Relaxed structures from a DFT study of interstitial O in HfZrO4 (Pc); polar orthorhombic phase, Hf and Zr in alternate (001) planes

They can include metastable forms, forms that only their symmetry keeps from distorting, and reference structures, such as a clean host or a free molecule. Many lattices were held, and may come from another functional. Learned potentials proposed many of the starting structures, and made any amorphous part.

A supercell with the defect (24 Hf, 97 O and 24 Zr atoms, charge +1, net moment 1 μB), relaxed in HSE06:
145
Lattice="-5.2731 -10.1022 5.0861 -5.25 5.0511 -10.1482 5.2808 -5.0511 -10.1641" pbc="T T T"
Zr -0.132 -1.186 -17.774
O -1.4 -4.886 -16.48
O -1.374 0.178 -16.501
O -0.71 -2.203 -15.965
Hf -2.424 -6.237 -15.186
Hf 0.193 -3.878 -15.231
Hf -2.428 -1.162 -15.218
O -1.166 -4.884 -13.96
O -3.82 -0.166 -13.958
O -1.19 0.194 -13.976
O -3.801 -5.225 -13.931
O -4.554 -7.939 -13.379
O -1.897 -7.227 -13.389
O -4.537 -2.859 -13.388
O 0.717 -2.876 -13.429
O -1.912 -2.178 -13.428
Zr -2.761 -8.93 -12.681
Zr -5.405 -6.239 -12.662
Zr -0.127 -6.237 -12.677
Zr -2.757 -3.866 -12.665
Zr 2.486 -3.849 -12.701
Zr -0.144 -1.18 -12.694
Zr -2.776 1.194 -12.683
O -4.015 -10.304 -11.416
O -1.388 -9.942 -11.395
O -4.026 -5.238 -11.392
O 1.257 -5.229 -11.425
O -1.386 -4.872 -11.407
O 3.902 -4.833 -11.443
O -4.045 -0.177 -11.41
O -1.409 0.171 -11.43
O -3.332 -7.922 -10.857
O -0.699 -7.241 -10.857
O -3.351 -2.858 -10.865
O 1.928 -2.859 -10.876
O -5.999 -2.197 -10.857
O -0.709 -2.201 -10.873
O -3.351 2.174 -10.858
O -5.974 -7.242 -10.845
Hf -5.072 -8.945 -10.17
Hf 2.841 -6.212 -10.173
Hf 0.192 -3.889 -10.164
Hf -2.451 -1.172 -10.163
Hf -2.447 -11.293 -10.148
Hf 0.203 -8.913 -10.145
Hf -2.438 -6.233 -10.144
Hf -5.07 -3.873 -10.142
Hf -5.092 1.173 -10.142
O -3.847 -10.294 -8.901
O -1.245 -9.851 -8.888
O -3.81 -5.236 -8.879
O 1.449 -5.246 -8.901
O -1.183 -4.87 -8.891
O 4.08 -4.87 -8.91
O -3.834 -0.187 -8.892
O -6.468 0.149 -8.879
O -1.2 0.163 -8.916
O -6.409 -4.897 -8.849
O -4.569 -7.939 -8.365
O 3.35 -7.236 -8.38
O 0.718 -2.899 -8.369
O -1.936 -2.197 -8.368
O -1.932 -12.229 -8.29
O 0.699 -7.931 -8.323
O -7.204 -7.195 -8.31
O -1.939 -7.202 -8.321
O -4.577 -2.879 -8.333
O -7.273 -2.221 -8.342
O -4.565 2.169 -8.347
Zr -0.169 -1.243 -7.675
Zr -2.83 -8.89 -7.627
Zr 2.495 -8.899 -7.596
Zr -5.37 -6.269 -7.585
Zr -0.146 -6.229 -7.607
Zr -2.78 -3.881 -7.609
Zr 2.491 -3.882 -7.616
Zr -5.427 -1.192 -7.596
Zr -2.806 1.181 -7.624
Zr -0.252 -11.046 -7.483
Zr -7.87 -3.966 -7.517
O -1.426 0.124 -6.397
O -4.045 -10.278 -6.342
O 1.221 -10.252 -6.282
O -1.438 -9.856 -6.299
O -9.251 -5.256 -6.335
O -4.021 -5.233 -6.319
O 1.236 -5.228 -6.34
O -6.603 -4.916 -6.28
O -1.398 -4.859 -6.332
O -4.055 -0.192 -6.338
O -3.37 -7.882 -5.813
O 1.92 -7.89 -5.782
O -5.991 -7.276 -5.796
O -0.706 -7.225 -5.773
O -3.344 -2.861 -5.786
O 1.935 -2.871 -5.789
O -5.984 -2.228 -5.805
O -0.712 -2.195 -5.812
O -3.36 2.179 -5.79
O -0.71 -12.236 -5.704
O -8.529 -2.928 -5.646
Hf 0.212 -13.965 -5.055
Hf -5.085 -8.94 -5.069
Hf -2.441 -6.22 -5.072
Hf 0.193 -3.867 -5.078
Hf -2.461 -1.196 -5.071
Hf -2.466 -11.296 -5.036
Hf 0.2 -8.871 -5.007
Hf -7.716 -6.266 -5.041
Hf -5.057 -3.881 -5.038
O -1.159 0.22 -3.863
O -3.837 -10.284 -3.827
O -1.192 -9.919 -3.789
O -9.101 -5.244 -3.8
O -3.814 -5.229 -3.793
O -6.455 -4.881 -3.784
O -1.192 -4.85 -3.801
O -3.815 -0.176 -3.816
O -4.564 -7.944 -3.268
O -7.203 -7.248 -3.283
O -1.918 -7.233 -3.283
O -4.546 -2.867 -3.262
O 0.722 -2.815 -3.302
O -1.923 -2.151 -3.269
O -1.948 -12.271 -3.235
Zr -2.768 -8.922 -2.552
Zr -5.421 -6.251 -2.518
Zr -0.165 -6.218 -2.524
Zr -2.777 -3.854 -2.524
Zr -0.143 -1.151 -2.544
O -4.021 -10.372 -1.324
O -1.415 -9.913 -1.228
O -4.048 -5.24 -1.232
O -1.422 -4.869 -1.249
O -3.396 -7.916 -0.768
O -6.059 -7.329 -0.811
O -3.355 -2.848 -0.712
O -0.719 -2.186 -0.745
Hf -5.138 -9.07 -0.225
Hf -2.448 -11.29 0.02
Hf -2.477 -6.235 0.001
O -3.821 -10.107 1.228
O -4.867 -7.559 1.271
O -3.846 -5.204 1.307
O -4.53 -7.892 2.496
